Relaxed structures from a DFT study of Hf(MeCp)2Me(OMe) adsorbed on 4H-SiC(0001), with one OH on each top Si atom

They can include metastable forms and reference structures, such as a clean host or a free molecule. Learned potentials proposed many of the starting structures, and made any amorphous part.

A slab (C102H64HfO23Si88), relaxed in r2SCAN+rVV10 with the first 66 atoms held:
278
Lattice="14.0911 0 0 -4.026 12.7843 0 0 0 35" pbc="T T F"
H 0 0 5
H 3.02 0.581 5
H 6.039 1.162 5
H 9.059 1.743 5
H 12.078 2.324 5
H 1.007 2.905 5
H 4.026 3.486 5
H 7.046 4.067 5
H 10.065 4.649 5
H -1.006 5.23 5
H 2.013 5.811 5
H 5.033 6.392 5
H 8.052 6.973 5
H 11.072 7.554 5
H 0 8.135 5
H 3.02 8.716 5
H 6.039 9.297 5
H 9.059 9.879 5
H -2.013 10.46 5
H 1.007 11.041 5
H 4.026 11.622 5
H 7.046 12.203 5
C 0 0 6.098
C 3.019 0.581 6.098
C 6.039 1.162 6.098
C 9.059 1.743 6.098
C 12.078 2.324 6.098
C 1.006 2.906 6.098
C 4.026 3.487 6.098
C 7.045 4.068 6.098
C 10.065 4.649 6.098
C -1.006 5.23 6.098
C 2.013 5.811 6.098
C 5.032 6.392 6.098
C 8.052 6.973 6.098
C 11.072 7.554 6.098
C 0 8.136 6.098
C 3.019 8.717 6.098
C 6.039 9.298 6.098
C 9.059 9.879 6.098
C -2.013 10.46 6.098
C 1.006 11.041 6.098
C 4.026 11.622 6.098
C 7.045 12.203 6.098
Si 9.394 0 6.729
Si 12.414 0.581 6.729
Si 1.342 1.162 6.729
Si 4.362 1.743 6.729
Si 7.381 2.324 6.729
Si 10.4 2.906 6.729
Si -0.671 3.487 6.729
Si 2.349 4.068 6.729
Si 5.368 4.649 6.729
Si 8.387 5.23 6.729
Si 11.407 5.811 6.729
Si 0.336 6.392 6.729
Si 3.355 6.973 6.729
Si 6.375 7.554 6.729
Si 9.394 8.136 6.729
Si -1.677 8.717 6.729
Si 1.342 9.298 6.729
Si 4.362 9.879 6.729
Si 7.381 10.46 6.729
Si 10.4 11.041 6.729
Si -0.671 11.622 6.729
Si 2.349 12.203 6.729
C 9.395 -0.001 8.617
C 12.413 0.582 8.617
C 1.343 1.161 8.617
C 4.361 1.744 8.617
C 7.381 2.324 8.617
C 10.399 2.906 8.617
C -0.67 3.486 8.617
C 2.348 4.069 8.617
C 5.369 4.648 8.617
C 8.386 5.231 8.617
C 11.408 5.81 8.617
C 0.335 6.393 8.617
C 3.356 6.973 8.617
C 6.374 7.555 8.617
C 9.394 8.135 8.617
C -1.678 8.718 8.617
C 1.343 9.297 8.617
C 4.361 9.88 8.617
C 7.381 10.459 8.617
C 10.4 11.042 8.617
C -0.67 11.621 8.617
C 2.348 12.204 8.617
Si -0.001 0.001 9.246
Si 3.02 0.58 9.246
Si 6.038 1.163 9.246
Si 9.059 1.742 9.246
Si 12.076 2.325 9.245
Si 1.007 2.905 9.245
Si 4.025 3.488 9.246
Si 7.046 4.066 9.246
Si 10.063 4.65 9.245
Si -1.006 5.229 9.245
Si 2.012 5.812 9.246
Si 5.033 6.391 9.246
Si 8.05 6.974 9.246
Si 11.072 7.553 9.245
Si -0.001 8.137 9.245
Si 3.02 8.715 9.246
Si 6.038 9.299 9.246
Si 9.059 9.877 9.245
Si -2.014 10.461 9.246
Si 1.007 11.04 9.246
Si 4.025 11.623 9.246
Si 7.046 12.202 9.245
C -0.001 0.002 11.13
C 3.022 0.577 11.131
C 6.037 1.165 11.129
C 9.061 1.74 11.129
C 12.075 2.327 11.127
C 1.009 2.902 11.128
C 4.024 3.489 11.129
C 7.049 4.064 11.129
C 10.062 4.652 11.128
C -1.003 5.227 11.128
C 2.011 5.814 11.129
C 5.036 6.388 11.129
C 8.049 6.976 11.129
C 11.074 7.551 11.127
C -0.002 8.139 11.129
C 3.023 8.713 11.129
C 6.037 9.3 11.129
C 9.061 9.875 11.127
C -2.015 10.463 11.13
C 1.01 11.037 11.129
C 4.023 11.625 11.129
C 7.049 12.199 11.129
Si 7.713 0.585 11.764
Si 10.74 1.157 11.763
Si -0.34 1.748 11.761
Si 2.688 2.32 11.764
Si 5.7 2.909 11.764
Si 8.727 3.481 11.765
Si 11.738 4.072 11.762
Si 0.675 4.644 11.764
Si 3.687 5.234 11.765
Si 6.714 5.806 11.765
Si 9.725 6.396 11.764
Si -1.338 6.969 11.763
Si 1.674 7.558 11.764
Si 4.701 8.13 11.765
Si 7.713 8.721 11.765
Si 10.739 9.292 11.762
Si -0.339 9.883 11.764
Si 2.688 10.455 11.765
Si 5.699 11.045 11.764
Si 8.727 11.616 11.763
Si -2.352 12.207 11.768
Si 0.676 12.779 11.764
C 7.703 0.589 13.656
C 10.743 1.145 13.655
C -0.351 1.752 13.651
C 2.689 2.31 13.655
C 5.689 2.913 13.656
C 8.73 3.47 13.657
C 11.728 4.077 13.652
C 0.677 4.633 13.656
C 3.676 5.238 13.656
C 6.717 5.794 13.656
C 9.715 6.4 13.655
C -1.336 6.959 13.653
C 1.664 7.561 13.656
C 4.704 8.119 13.656
C 7.702 8.725 13.657
C 10.741 9.28 13.651
C -0.349 9.886 13.656
C 2.69 10.444 13.657
C 5.689 11.049 13.656
C 8.73 11.605 13.654
C -2.362 12.21 13.665
C 0.679 12.768 13.654
Si 14.068 0.008 14.262
Si 3.026 0.561 14.266
Si 6.019 1.168 14.264
Si 9.063 1.72 14.267
Si 12.056 2.333 14.259
Si 1.008 2.882 14.263
Si 4.005 3.493 14.266
Si 7.05 4.045 14.266
Si 10.045 4.655 14.265
Si -1.004 5.21 14.261
Si 1.992 5.816 14.267
Si 5.036 6.369 14.266
Si 8.031 6.979 14.265
Si 11.074 7.532 14.263
Si -0.02 8.14 14.266
Si 3.023 8.693 14.266
Si 6.018 9.304 14.265
Si 9.064 9.855 14.266
Si -2.034 10.461 14.265
Si 1.01 11.019 14.265
Si 4.005 11.628 14.266
Si 7.05 12.179 14.262
O 13.927 0.014 15.912
O 3.028 0.461 15.915
O 5.889 1.155 15.914
O 9.028 1.589 15.914
O 11.928 2.326 15.907
O 0.962 2.745 15.911
O 3.882 3.484 15.915
O 7.019 3.919 15.915
O 9.923 4.646 15.914
O -1.041 5.093 15.907
O 1.865 5.801 15.915
O 5.006 6.246 15.914
O 7.903 6.967 15.914
O 11.035 7.407 15.911
O -0.142 8.121 15.914
O 2.992 8.57 15.914
O 5.891 9.295 15.914
O 9.046 9.738 15.916
O -2.182 10.396 15.908
O 0.974 10.896 15.914
O 3.88 11.618 15.915
O 7.035 12.052 15.913
H 3.891 0.693 16.295
H 0.16 0.838 16.313
H 9.862 1.841 16.342
H 6.256 1.952 16.328
H 1.793 2.99 16.348
H 12.265 3.135 16.324
H 7.859 4.167 16.33
H 4.243 4.285 16.324
H -0.208 5.353 16.331
H 10.281 5.45 16.322
H 5.849 6.492 16.327
H 2.232 6.598 16.33
H -2.227 7.677 16.335
H 8.272 7.762 16.328
H 3.833 8.819 16.328
H 0.235 8.91 16.333
H 9.913 9.919 16.316
H 6.248 10.099 16.323
H 1.813 11.146 16.332
H 7.902 12.261 16.297
H 4.24 12.42 16.327
H -1.771 11.118 16.403
H -2.226 12.649 17.811
H 12.092 0.978 17.998
H -0.566 3.438 18.081
H 9.497 11.418 18.119
H 2.709 2.114 18.205
H 1.976 3.711 18.49
H 11.96 4.17 18.469
C -2.568 12.136 18.7
C 12.836 3.67 18.896
C 10.267 11.506 18.871
C 2.304 2.782 18.978
C 12.116 1.181 19.059
H 3.957 0.273 19.28
C 12.439 2.437 19.636
H -0.755 4.379 19.557
O 1.256 2.191 19.669
H 3.123 3.038 19.661
C -1.849 12.052 19.917
H 7.412 12.049 19.981
C 11.751 0.29 20.105
C 10.203 11.029 20.202
C -0.478 12.588 20.175
Hf 0.141 0.75 20.313
H 0.202 11.787 20.474
H 9.377 10.5 20.652
C -2.675 11.371 20.843
H 3.551 0.549 20.974
C 12.342 2.291 21.033
C 11.913 0.967 21.325
H 12.571 3.056 21.76
H -2.421 11.155 21.869
H 11.752 0.559 22.311
C 0.693 0.938 22.493
H 1.77 0.807 22.642
H 0.435 1.936 22.862
H 0.193 0.216 23.146

A slab (C102H64HfO23Si88), relaxed in r2SCAN+rVV10 with the first 66 atoms held:
278
Lattice="14.0911 0 0 -4.026 12.7843 0 0 0 35" pbc="T T F"
H 0 0 5
H 3.02 0.581 5
H 6.039 1.162 5
H 9.059 1.743 5
H 12.078 2.324 5
H 1.007 2.905 5
H 4.026 3.486 5
H 7.046 4.067 5
H 10.065 4.649 5
H -1.006 5.23 5
H 2.013 5.811 5
H 5.033 6.392 5
H 8.052 6.973 5
H 11.072 7.554 5
H 0 8.135 5
H 3.02 8.716 5
H 6.039 9.297 5
H 9.059 9.879 5
H -2.013 10.46 5
H 1.007 11.041 5
H 4.026 11.622 5
H 7.046 12.203 5
C 0 0 6.098
C 3.019 0.581 6.098
C 6.039 1.162 6.098
C 9.059 1.743 6.098
C 12.078 2.324 6.098
C 1.006 2.906 6.098
C 4.026 3.487 6.098
C 7.045 4.068 6.098
C 10.065 4.649 6.098
C -1.006 5.23 6.098
C 2.013 5.811 6.098
C 5.032 6.392 6.098
C 8.052 6.973 6.098
C 11.072 7.554 6.098
C 0 8.136 6.098
C 3.019 8.717 6.098
C 6.039 9.298 6.098
C 9.059 9.879 6.098
C -2.013 10.46 6.098
C 1.006 11.041 6.098
C 4.026 11.622 6.098
C 7.045 12.203 6.098
Si 9.394 0 6.729
Si 12.414 0.581 6.729
Si 1.342 1.162 6.729
Si 4.362 1.743 6.729
Si 7.381 2.324 6.729
Si 10.4 2.906 6.729
Si -0.671 3.487 6.729
Si 2.349 4.068 6.729
Si 5.368 4.649 6.729
Si 8.387 5.23 6.729
Si 11.407 5.811 6.729
Si 0.336 6.392 6.729
Si 3.355 6.973 6.729
Si 6.375 7.554 6.729
Si 9.394 8.136 6.729
Si -1.677 8.717 6.729
Si 1.342 9.298 6.729
Si 4.362 9.879 6.729
Si 7.381 10.46 6.729
Si 10.4 11.041 6.729
Si -0.671 11.622 6.729
Si 2.349 12.203 6.729
C 9.395 -0.001 8.617
C 12.413 0.582 8.617
C 1.343 1.161 8.617
C 4.361 1.744 8.617
C 7.382 2.323 8.617
C 10.4 2.906 8.617
C -0.67 3.486 8.617
C 2.348 4.068 8.617
C 5.369 4.648 8.617
C 8.387 5.231 8.617
C 11.408 5.81 8.617
C 0.335 6.393 8.617
C 3.356 6.972 8.617
C 6.374 7.555 8.617
C 9.395 8.135 8.617
C -1.678 8.717 8.617
C 1.343 9.297 8.617
C 4.361 9.88 8.617
C 7.382 10.459 8.617
C 10.4 11.042 8.617
C -0.67 11.621 8.617
C 2.348 12.204 8.617
Si -0.001 0.001 9.246
Si 3.02 0.58 9.245
Si 6.038 1.163 9.245
Si 9.06 1.741 9.245
Si 12.077 2.325 9.246
Si 1.007 2.904 9.245
Si 4.025 3.487 9.245
Si 7.046 4.066 9.245
Si 10.064 4.65 9.245
Si -1.006 5.229 9.246
Si 2.012 5.811 9.245
Si 5.033 6.391 9.245
Si 8.051 6.974 9.245
Si 11.073 7.553 9.246
Si -0.001 8.136 9.245
Si 3.021 8.715 9.245
Si 6.038 9.298 9.246
Si 9.059 9.877 9.246
Si -2.014 10.461 9.246
Si 1.007 11.04 9.245
Si 4.025 11.623 9.245
Si 7.047 12.202 9.246
C -0.002 0.003 11.13
C 3.023 0.577 11.129
C 6.037 1.164 11.128
C 9.063 1.739 11.127
C 12.077 2.327 11.129
C 1.01 2.901 11.129
C 4.024 3.489 11.128
C 7.049 4.064 11.127
C 10.064 4.652 11.128
C -1.003 5.226 11.129
C 2.011 5.813 11.128
C 5.036 6.388 11.129
C 8.051 6.976 11.128
C 11.075 7.551 11.129
C -0.003 8.138 11.128
C 3.023 8.713 11.128
C 6.037 9.3 11.129
C 9.062 9.875 11.129
C -2.015 10.463 11.129
C 1.01 11.037 11.128
C 4.024 11.624 11.129
C 7.049 12.199 11.129
Si 7.714 0.585 11.764
Si 10.741 1.157 11.764
Si -0.339 1.747 11.765
Si 2.689 2.319 11.764
Si 5.7 2.909 11.763
Si 8.729 3.481 11.761
Si 11.739 4.071 11.764
Si 0.675 4.643 11.764
Si 3.686 5.233 11.763
Si 6.715 5.806 11.762
Si 9.726 6.396 11.764
Si -1.338 6.968 11.764
Si 1.673 7.558 11.761
Si 4.701 8.13 11.765
Si 7.713 8.72 11.764
Si 10.74 9.292 11.765
Si -0.339 9.883 11.764
Si 2.688 10.455 11.764
Si 5.7 11.044 11.764
Si 8.728 11.617 11.765
Si -2.352 12.207 11.765
Si 0.675 12.779 11.763
C 8.733 3.469 13.65
C 1.663 7.563 13.65
C 7.704 0.589 13.656
C 10.744 1.145 13.656
C -0.348 1.752 13.658
C 2.693 2.308 13.656
C 5.691 2.913 13.654
C 11.729 4.075 13.656
C 0.678 4.631 13.655
C 3.675 5.237 13.656
C 6.718 5.794 13.652
C 9.716 6.399 13.657
C -1.335 6.956 13.657
C 4.704 8.119 13.658
C 7.703 8.723 13.655
C 10.743 9.281 13.656
C -0.35 9.886 13.655
C 2.691 10.444 13.655
C 5.69 11.048 13.655
C 8.73 11.605 13.658
C -2.362 12.211 13.657
C 0.678 12.768 13.653
Si 14.071 0.006 14.267
Si 3.025 0.558 14.266
Si 6.018 1.167 14.263
Si 9.063 1.721 14.264
Si 12.058 2.33 14.266
Si 1.013 2.883 14.267
Si 4.008 3.493 14.264
Si 7.053 4.043 14.257
Si 10.045 4.653 14.264
Si -1.002 5.206 14.265
Si 1.99 5.819 14.261
Si 5.037 6.367 14.26
Si 8.031 6.978 14.264
Si 11.076 7.531 14.267
Si -0.02 8.142 14.263
Si 3.022 8.695 14.262
Si 6.019 9.304 14.267
Si 9.063 9.855 14.266
Si -2.034 10.466 14.265
Si 1.01 11.019 14.265
Si 4.006 11.627 14.265
Si 7.05 12.18 14.266
O 2.997 0.438 15.915
O 5.885 1.139 15.91
O 9.031 1.604 15.914
O 11.93 2.317 15.914
O 0.99 2.765 15.917
O 3.884 3.482 15.912
O 7.042 3.92 15.904
O 9.91 4.63 15.912
O -1.031 5.079 15.914
O 1.858 5.836 15.913
O 5.017 6.232 15.908
O 7.904 6.974 15.915
O 11.045 7.406 15.915
O -0.138 8.13 15.913
O 2.958 8.564 15.908
O 5.899 9.294 15.914
O 9.035 9.728 15.915
O -2.161 10.452 15.914
O 0.975 10.896 15.913
O 3.878 11.609 15.913
O 7.016 12.058 15.914
O 9.918 12.778 15.915
H 3.845 0.675 16.323
H 0.218 0.791 16.329
H 6.265 1.917 16.347
H 9.874 1.851 16.327
H 1.841 2.99 16.327
H 12.292 3.116 16.329
H 7.912 4.093 16.301
H 4.243 4.278 16.335
H -0.185 5.317 16.324
H 10.267 5.422 16.342
H 5.863 6.473 16.316
H 2.11 6.698 16.282
H -2.206 7.653 16.33
H 8.282 7.773 16.317
H 0.223 8.933 16.322
H 9.878 9.976 16.325
H 6.244 10.102 16.326
H 1.812 11.149 16.332
H -1.792 11.248 16.328
H 7.855 12.309 16.33
H 4.252 12.398 16.335
H 3.767 8.823 16.375
H 3.529 6.758 17.836
H 7.23 5.422 17.944
H 5.675 2.956 18.102
H 5.92 7.903 18.18
H 2.409 4.453 18.252
H 7.265 2.221 18.375
H 3.064 2.825 18.529
C 3.876 7.217 18.749
C 6.418 2.715 18.863
C 5.157 7.788 18.937
C 2.83 3.782 19.013
C 7.221 5.192 19
H 1.332 6.406 19.295
H 5.967 2.004 19.556
C 6.867 3.944 19.582
O 3.969 4.324 19.597
H 2.058 3.6 19.77
H 7.976 7.082 19.913
C 7.634 6.067 20.041
C 3.167 7.276 19.972
C 1.775 6.787 20.215
Hf 5.142 5.696 20.286
C 5.247 8.204 20.288
H 1.138 7.594 20.584
H 6.096 8.681 20.755
C 4.025 7.883 20.921
C 6.993 4.086 20.976
H 1.746 5.985 20.957
C 7.47 5.394 21.264
H 6.754 3.327 21.705
H 3.785 8.064 21.957
H 7.661 5.795 22.247
C 4.581 5.434 22.456
H 3.511 5.61 22.612
H 4.79 4.41 22.779
H 5.114 6.101 23.142

A slab (C102H64HfO23Si88), relaxed in r2SCAN+rVV10 with the first 66 atoms held:
278
Lattice="14.0911 0 0 -4.026 12.7843 0 0 0 35" pbc="T T F"
H 0 0 5
H 3.02 0.581 5
H 6.039 1.162 5
H 9.059 1.743 5
H 12.078 2.324 5
H 1.007 2.905 5
H 4.026 3.486 5
H 7.046 4.067 5
H 10.065 4.649 5
H -1.006 5.23 5
H 2.013 5.811 5
H 5.033 6.392 5
H 8.052 6.973 5
H 11.072 7.554 5
H 0 8.135 5
H 3.02 8.716 5
H 6.039 9.297 5
H 9.059 9.879 5
H -2.013 10.46 5
H 1.007 11.041 5
H 4.026 11.622 5
H 7.046 12.203 5
C 0 0 6.098
C 3.019 0.581 6.098
C 6.039 1.162 6.098
C 9.059 1.743 6.098
C 12.078 2.324 6.098
C 1.006 2.906 6.098
C 4.026 3.487 6.098
C 7.045 4.068 6.098
C 10.065 4.649 6.098
C -1.006 5.23 6.098
C 2.013 5.811 6.098
C 5.032 6.392 6.098
C 8.052 6.973 6.098
C 11.072 7.554 6.098
C 0 8.136 6.098
C 3.019 8.717 6.098
C 6.039 9.298 6.098
C 9.059 9.879 6.098
C -2.013 10.46 6.098
C 1.006 11.041 6.098
C 4.026 11.622 6.098
C 7.045 12.203 6.098
Si 9.394 0 6.729
Si 12.414 0.581 6.729
Si 1.342 1.162 6.729
Si 4.362 1.743 6.729
Si 7.381 2.324 6.729
Si 10.4 2.906 6.729
Si -0.671 3.487 6.729
Si 2.349 4.068 6.729
Si 5.368 4.649 6.729
Si 8.387 5.23 6.729
Si 11.407 5.811 6.729
Si 0.336 6.392 6.729
Si 3.355 6.973 6.729
Si 6.375 7.554 6.729
Si 9.394 8.136 6.729
Si -1.677 8.717 6.729
Si 1.342 9.298 6.729
Si 4.362 9.879 6.729
Si 7.381 10.46 6.729
Si 10.4 11.041 6.729
Si -0.671 11.622 6.729
Si 2.349 12.203 6.729
C 9.395 0 8.617
C 12.413 0.582 8.617
C 1.343 1.161 8.617
C 4.361 1.744 8.617
C 7.382 2.324 8.617
C 10.4 2.907 8.617
C -0.67 3.486 8.617
C 2.348 4.068 8.617
C 5.369 4.648 8.617
C 8.387 5.231 8.617
C 11.408 5.81 8.617
C 0.335 6.393 8.617
C 3.356 6.972 8.617
C 6.374 7.555 8.617
C 9.395 8.135 8.617
C -1.678 8.718 8.617
C 1.343 9.297 8.616
C 4.361 9.88 8.617
C 7.382 10.459 8.617
C 10.4 11.042 8.616
C -0.67 11.621 8.616
C 2.348 12.204 8.617
Si -0.001 0.001 9.245
Si 3.021 0.58 9.245
Si 6.038 1.163 9.246
Si 9.059 1.742 9.246
Si 12.077 2.326 9.245
Si 1.007 2.904 9.245
Si 4.025 3.488 9.246
Si 7.047 4.067 9.246
Si 10.064 4.65 9.246
Si -1.005 5.229 9.246
Si 2.012 5.811 9.245
Si 5.034 6.391 9.246
Si 8.051 6.974 9.246
Si 11.072 7.553 9.246
Si -0.001 8.136 9.244
Si 3.021 8.716 9.245
Si 6.038 9.299 9.246
Si 9.059 9.877 9.246
Si -2.015 10.461 9.245
Si 1.008 11.04 9.244
Si 4.025 11.623 9.245
Si 7.046 12.202 9.246
C -0.002 0.002 11.128
C 3.023 0.578 11.128
C 6.037 1.165 11.129
C 9.062 1.74 11.129
C 12.075 2.328 11.129
C 1.01 2.902 11.128
C 4.025 3.49 11.129
C 7.05 4.064 11.129
C 10.064 4.652 11.13
C -1.003 5.226 11.13
C 2.011 5.813 11.129
C 5.036 6.389 11.129
C 8.05 6.976 11.129
C 11.075 7.551 11.129
C -0.003 8.139 11.127
C 3.024 8.714 11.127
C 6.037 9.301 11.129
C 9.062 9.875 11.129
C -2.016 10.463 11.127
C 1.01 11.038 11.127
C 4.024 11.625 11.128
C 7.049 12.2 11.129
Si 7.714 0.585 11.765
Si 10.74 1.157 11.765
Si -0.34 1.747 11.762
Si 2.688 2.319 11.763
Si 5.701 2.909 11.764
Si 8.728 3.482 11.765
Si 11.74 4.072 11.767
Si 0.675 4.643 11.766
Si 3.688 5.234 11.765
Si 6.715 5.806 11.765
Si 9.726 6.396 11.765
Si -1.337 6.968 11.764
Si 1.674 7.559 11.759
Si 4.702 8.13 11.763
Si 7.713 8.721 11.765
Si 10.741 9.293 11.764
Si -0.339 9.884 11.76
Si 2.688 10.456 11.762
Si 5.7 11.045 11.764
Si 8.727 11.617 11.764
Si -2.352 12.207 11.764
Si 0.675 12.779 11.764
C 1.664 7.564 13.648
C -0.35 9.889 13.65
C 7.703 0.589 13.656
C 10.743 1.146 13.656
C -0.351 1.75 13.651
C 2.692 2.308 13.654
C 5.691 2.913 13.654
C 8.731 3.471 13.657
C 11.731 4.076 13.66
C 0.679 4.63 13.66
C 3.677 5.239 13.658
C 6.717 5.795 13.657
C 9.717 6.4 13.657
C -1.334 6.957 13.655
C 4.705 8.119 13.655
C 7.703 8.724 13.656
C 10.744 9.282 13.656
C 2.69 10.445 13.653
C 5.689 11.049 13.656
C 8.729 11.605 13.655
C -2.362 12.212 13.655
C 0.678 12.768 13.656
Si 14.069 0.006 14.264
Si 3.024 0.559 14.265
Si 6.019 1.168 14.266
Si 9.063 1.721 14.267
Si 12.059 2.329 14.266
Si 1.012 2.878 14.263
Si 4.007 3.492 14.262
Si 7.05 4.045 14.265
Si 10.045 4.655 14.268
Si -1 5.209 14.269
Si 1.992 5.821 14.26
Si 5.037 6.371 14.268
Si 8.032 6.98 14.266
Si 11.077 7.533 14.265
Si -0.019 8.145 14.256
Si 3.024 8.695 14.257
Si 6.018 9.304 14.267
Si 9.063 9.856 14.265
Si -2.033 10.467 14.263
Si 1.01 11.018 14.262
Si 4.005 11.628 14.265
Si 7.049 12.181 14.266
O 2.99 0.442 15.914
O 5.891 1.152 15.913
O 9.032 1.597 15.915
O 11.933 2.308 15.915
O 0.973 2.727 15.909
O 3.885 3.468 15.908
O 7.019 3.922 15.914
O 9.915 4.644 15.916
O -1.034 5.095 15.918
O 1.859 5.838 15.908
O 5.018 6.251 15.919
O 7.902 6.969 15.915
O 11.044 7.412 15.914
O -0.138 8.16 15.906
O 2.98 8.568 15.903
O 5.891 9.29 15.914
O 9.033 9.732 15.914
O -2.152 10.458 15.914
O 0.971 10.888 15.912
O 3.872 11.608 15.912
O 7.019 12.056 15.914
O 9.917 12.779 15.912
H 3.828 0.694 16.332
H 0.208 0.802 16.317
H 9.874 1.843 16.329
H 6.26 1.945 16.332
H 1.83 2.866 16.341
H 12.315 3.09 16.343
H 4.28 4.242 16.337
H 7.863 4.165 16.326
H -0.214 5.385 16.349
H 10.28 5.442 16.329
H 5.869 6.503 16.314
H 2.188 6.659 16.306
H -2.206 7.654 16.333
H 8.264 7.769 16.327
H 3.797 8.848 16.345
H 0.16 9.007 16.277
H 9.873 9.98 16.328
H 6.256 10.085 16.332
H 1.81 11.13 16.334
H -1.805 11.268 16.32
H 7.858 12.309 16.328
H 4.241 12.399 16.335
H 2.114 4.359 17.675
H 1.461 8.401 18.038
H 3.746 7.003 18.144
H -0.613 3.914 18.263
H -1.917 6.346 18.261
H -1.025 7.875 18.422
H -0.254 2.225 18.638
C 2.159 4.134 18.73
C -1.317 6.956 18.948
C 2.035 8.2 18.931
C -0.264 3.24 19.047
C 3.231 7.446 18.986
H 4.254 4.696 19.252
O -0.207 6.244 19.385
C 1.093 3.634 19.526
C 3.288 4.33 19.568
H -0.013 9.804 19.741
H -1.953 7.239 19.795
H -0.99 3.269 19.861
Hf 1.548 6.055 20.177
C 1.691 8.609 20.238
C 3.646 7.402 20.342
C 0.498 9.424 20.625
H 4.527 6.909 20.723
C 1.556 3.591 20.856
C 2.91 4.016 20.885
C 2.694 8.108 21.108
H -0.225 8.846 21.206
H 0.794 10.28 21.235
H 0.974 3.286 21.712
H 3.53 4.093 21.767
H 2.719 8.245 22.178
C 0.832 6.137 22.316
H 0.016 5.419 22.453
H 0.442 7.123 22.587
H 1.603 5.886 23.052
